Relaxed crystal structures

HfZr2Ge2 (P4/mbm), relaxed in r2SCAN:
{"group": "P4/mbm", "cell": {"a": 7.166, "c": 3.75}, "sites": [["Hf", "2a", 0, 0, 0], ["Zr", "4h", 0.17, 0.67, 0.5], ["Ge", "4g", 0.3696, 0.8696, 0]]}

HfZr3O (C2/m), relaxed in r2SCAN:
{"group": "C2/m", "cell": {"a": 11.298, "b": 6.516, "c": 5.143, "beta": 89.69}, "sites": [["Zr", "4i", 0.1672, 0, 0.2515], ["Hf", "4i", 0.6651, 0, 0.247], ["Zr", "8j", 0.4196, 0.2504, 0.2501], ["O", "2a", 0, 0, 0], ["O", "2d", 0, 0.5, 0.5]]}

HfZrCu2Ga2 (P-6m2), relaxed in r2SCAN:
{"group": "P-6m2", "cell": {"a": 4.144, "c": 6.572}, "sites": [["Hf", "1a", 0, 0, 0], ["Zr", "1b", 0, 0, 0.5], ["Cu", "2h", "1/3", "2/3", 0.202], ["Ga", "2i", "2/3", "1/3", 0.2689]]}

HfZrCu2Ga2 (Pmc21), relaxed in r2SCAN:
{"group": "Pmc2_1", "cell": {"a": 4.139, "b": 7.234, "c": 6.461}, "sites": [["Hf", "2a", 0, 0.4653, 0.02], ["Zr", "2b", 0.5, 0.0348, 1.0231], ["Cu", "2a", 0, 0.8291, 0.2172], ["Cu", "2b", 0.5, 0.6669, 0.8287], ["Ga", "2a", 0, 0.8385, 0.8042], ["Ga", "2b", 0.5, 0.6597, 0.2378]]}
